Relaxed structures from a DFT study of a free-standing (011) film of 8 cation layers cut from polar orthorhombic (Pca21) Hf0.5Zr0.5O2; polar axis c, Hf and Zr in alternate planes, with 1 × (F⁻ added on the positive face and H⁺ added on the negative face) per 37 Å² cell

They can include metastable forms, forms that only their symmetry keeps from distorting, and reference structures, such as a clean host or a free molecule. Many lattices were held, and may come from another functional. Learned potentials proposed many of the starting structures, and made any amorphous part.

A film (1 F, 1 H, 8 Hf, 32 O and 8 Zr atoms), relaxed in r2SCAN+rVV10:
50
Lattice="5.2481 0 0 0.0182 7.1418 0 0 0 29" pbc="T T F"
F 5.198 6.763 6.982
O 3.984 1.737 8.685
Hf 0.075 0.175 8.799
O 1.294 1.821 8.765
Zr 5.218 3.405 9.237
O 3.49 4.43 9.173
O 0.82 5.298 9.179
Hf 2.718 1.677 10.311
O 3.919 6.963 10.323
Zr 2.422 5.371 10.514
O 1.27 0.168 10.662
O 4.406 2.718 11.001
O 1.6 3.371 10.953
O 3.84 5.138 12.19
Zr 5.015 7.071 12.235
O 3.171 0.982 12.489
Hf 0.129 3.62 12.542
O 1.22 5.451 12.477
O 0.597 1.579 13.096
O 3.956 3.374 14.029
Hf 2.757 5.244 14.035
Zr 2.409 1.729 14.185
O 1.364 3.658 14.285
O 4.498 6.42 14.284
O 1.881 6.889 14.849
O 3.788 1.57 15.814
Zr 5.014 3.426 15.925
Hf 0.11 7.132 15.973
O 1.156 1.838 16.086
O 3.224 4.611 16.059
O 0.588 5.15 16.597
O 3.951 6.909 17.55
Hf 2.705 1.662 17.632
Zr 2.37 5.288 17.737
O 1.315 0.053 17.867
O 4.438 2.861 17.934
O 1.8 3.32 18.389
O 3.756 5.137 19.372
Zr 5.017 6.966 19.374
O 3.23 1.026 19.598
Hf 0.02 3.533 19.747
O 1.146 5.379 19.666
O 0.588 1.539 20.137
Hf 2.647 5.142 21.123
Zr 2.315 1.683 21.214
O 3.805 3.284 21.202
O 4.515 6.308 21.408
O 1.355 3.585 21.477
O 2.008 6.942 21.943
H 5.257 6.447 22.018

A film (1 F, 1 H, 8 Hf, 32 O and 8 Zr atoms), relaxed in r2SCAN+rVV10:
50
Lattice="5.2481 0 0 0.0182 7.1418 0 0 0 29.1" pbc="T T F"
F 5.22 6.747 7
O 4.001 1.723 8.702
Hf 0.092 0.161 8.817
O 1.311 1.807 8.78
O 3.507 4.416 9.19
O 0.837 5.284 9.197
Zr 5.235 3.391 9.254
Hf 2.735 1.662 10.326
O 3.936 6.95 10.34
Zr 2.439 5.358 10.532
O 1.286 0.154 10.678
O 4.42 2.706 11.018
O 1.615 3.357 10.969
O 3.857 5.127 12.208
Zr 5.034 7.055 12.254
O 3.187 0.961 12.507
O 1.238 5.438 12.493
Hf 0.145 3.609 12.557
O 0.614 1.568 13.108
O 3.968 3.359 14.043
Hf 2.777 5.234 14.055
Zr 2.422 1.714 14.197
O 1.378 3.648 14.303
O 4.52 6.401 14.311
O 1.895 6.873 14.874
O 3.81 1.545 15.818
Zr 5.033 3.411 15.933
Hf 0.126 7.118 16.013
O 1.177 1.825 16.096
O 3.244 4.598 16.082
O 0.604 5.13 16.623
Hf 2.726 1.638 17.626
O 3.962 6.903 17.598
Zr 2.384 5.303 17.746
O 1.339 0.04 17.882
O 4.49 2.806 17.932
O 1.833 3.315 18.397
O 3.832 5.039 19.326
Zr 4.993 6.942 19.482
O 3.247 1.091 19.601
Hf 0.12 3.487 19.706
O 1.206 5.379 19.738
O 0.666 1.505 20.178
Hf 2.807 5.09 21.096
Zr 2.408 1.713 21.242
O 3.902 3.281 21.228
O 4.321 6.452 21.379
O 1.448 3.51 21.481
H 0.856 6.768 22.1
O 1.833 6.888 22.063
